Relaxed surfaces of LuB2 (P6/mmm)

Miller indices refer to the conventional cell with roughly a = 3.2 Å, c = 3.7 Å. A slab's termination, or an adsorbate's site, needn't be the most stable one. Unless it was free, the lattice is the bulk crystal's, which may come from another functional.

A (10-11) slab (14 B and 7 Lu atoms), relaxed in r2SCAN:
21
Lattice="3.2299 0 0 1.6149 4.6308 0 0 0 29.3584" pbc="T T F"
B 1.615 0.942 7.879
Lu 3.23 2.956 7.903
B 3.23 0.376 8.374
B 1.615 3.803 9.849
Lu 1.615 1.259 10.266
B 3.23 3.273 10.577
B 3.23 2.154 12.087
Lu 1.615 4.188 12.434
B 1.615 1.599 12.831
B 1.615 0.468 14.312
Lu 3.23 2.503 14.679
B 1.615 4.539 15.047
B 1.615 3.407 16.527
Lu 1.615 0.819 16.924
B 3.23 2.853 17.271
B 3.23 1.734 18.782
Lu 1.615 3.747 19.093
B 1.615 1.203 19.51
B 1.615 0 20.984
Lu 3.23 2.051 21.455
B 1.615 4.064 21.479

A (11-22) slab (20 B and 10 Lu atoms), relaxed in r2SCAN:
30
Lattice="4.9043 0 0 0 5.5943 0 0 0 26.1773" pbc="T T F"
Lu 2.824 0 7.587
B 0.275 0.812 7.868
B 0.275 4.782 7.868
B 4.15 1.882 8.834
Lu 1.674 2.797 8.756
B 4.15 3.713 8.834
B 3.096 0.933 10.039
B 3.096 4.661 10.039
Lu 0.68 0 10.138
Lu 4.48 2.797 11.238
B 2.028 1.879 11.252
B 2.028 3.716 11.252
Lu 3.42 0 12.478
B 0.975 0.936 12.495
B 0.975 4.659 12.495
B 4.815 1.862 13.682
Lu 2.371 2.797 13.7
B 4.815 3.733 13.682
Lu 1.311 0 14.939
B 3.763 0.918 14.925
B 3.763 4.676 14.925
Lu 0.206 2.797 16.039
B 2.695 1.864 16.138
B 2.695 3.73 16.138
B 1.641 0.916 17.343
B 1.641 4.679 17.343
Lu 4.117 0 17.421
B 0.612 1.985 18.309
B 0.612 3.61 18.309
Lu 2.967 2.797 18.59

A (0001) slab (16 B and 8 Lu atoms), relaxed in r2SCAN:
24
Lattice="3.2299 0 0 0 5.5943 0 0 0 30.0022" pbc="T T F"
Lu 0 0 7.758
B 1.615 0.978 9.454
B 0 1.865 9.478
B 0 3.729 9.478
B 1.615 4.616 9.454
Lu 0 0 11.291
Lu 1.615 2.797 11.294
B 0 1.86 13.149
B 0 3.734 13.149
B 1.615 0.927 13.166
B 1.615 4.667 13.166
Lu 0 0 15.001
Lu 1.615 2.797 15.001
B 0 1.87 16.836
B 0 3.724 16.836
B 1.615 0.937 16.853
B 1.615 4.657 16.853
Lu 0 0 18.708
Lu 1.615 2.797 18.711
B 1.615 0.932 20.524
B 0 1.819 20.548
B 0 3.775 20.548
B 1.615 4.663 20.524
Lu 1.615 2.797 22.244

A (11-21) slab (40 B and 20 Lu atoms), relaxed in r2SCAN:
60
Lattice="4.9043 0 0 1.4771 9.1904 0 0 0 30.0349" pbc="T T F"
Lu 1.507 9.165 7.655
B 2.504 0.604 8.484
B 1.551 6.737 8.55
B 3.544 1.949 8.584
B 5.612 5.415 8.702
Lu 1.108 2.732 8.955
Lu 4.087 7.277 8.98
B 3.571 3.182 9.841
B 4.6 4.707 9.826
B 1.36 0.201 9.86
B 1.745 7.862 9.878
Lu 3.852 0.701 10.642
Lu 2.197 5.307 10.598
B 1.378 1.323 11.32
B 2.439 2.836 11.309
B 4.583 5.929 11.326
B 5.614 7.428 11.343
Lu 4.901 3.408 12.028
Lu 3.185 8.003 12.05
B 0.325 0.922 12.801
B 2.446 3.974 12.795
B 3.515 5.505 12.795
B 5.636 8.561 12.81
Lu 2.783 1.478 13.543
Lu 1.066 6.068 13.538
B 0.33 2.045 14.281
B 1.388 3.575 14.278
B 3.519 6.646 14.289
B 4.577 8.171 14.294
Lu 3.843 4.142 15.016
Lu 2.125 8.741 15.018
B 1.391 4.712 15.741
B 2.449 6.237 15.746
B 3.103 0.118 15.757
B 4.161 1.647 15.754
Lu 1.708 2.214 16.492
Lu 4.902 6.814 16.497
B 4.166 2.77 17.234
B 5.236 4.322 17.225
B 2.453 7.378 17.24
B 3.522 8.909 17.239
Lu 4.494 0.284 18.007
Lu 2.783 4.88 17.985
B 2.051 0.856 18.726
B 3.113 2.369 18.715
B 5.258 5.455 18.692
B 1.385 6.954 18.709
Lu 0.639 2.992 19.393
Lu 3.771 7.576 19.437
B 0.92 0.511 20.194
B 3.131 3.491 20.174
B 4.223 5.021 20.156
B 1.368 8.175 20.209
Lu 3.383 0.96 21.08
Lu 1.881 5.606 21.055
B 5.26 7.468 21.333
B 0.947 1.744 21.451
B 4.417 6.146 21.485
B 1.987 3.088 21.551
Lu 4.461 3.717 22.38
